Relaxed crystal structures

NiPd4InAs (P4/mmm), relaxed in r2SCAN:
{"group": "P4/mmm", "cell": {"a": 3.981, "c": 6.889}, "sites": [["In", "1a", 0, 0, 0], ["Ni", "1c", 0.5, 0.5, 0], ["Pd", "4i", 0, 0.5, 0.279], ["As", "1d", 0.5, 0.5, 0.5]]}

Pd10InGaAs2 (P4/mmm), relaxed in r2SCAN:
{"group": "P4/mmm", "cell": {"a": 3.987, "c": 13.9}, "sites": [["Ga", "1a", 0, 0, 0], ["In", "1b", 0, 0, 0.5], ["Pd", "1c", 0.5, 0.5, 0], ["Pd", "1d", 0.5, 0.5, 0.5], ["Pd", "4i", 0, 0.5, 0.1367], ["Pd", "4i", 0, 0.5, 0.3535], ["As", "2h", 0.5, 0.5, 0.2456]]}
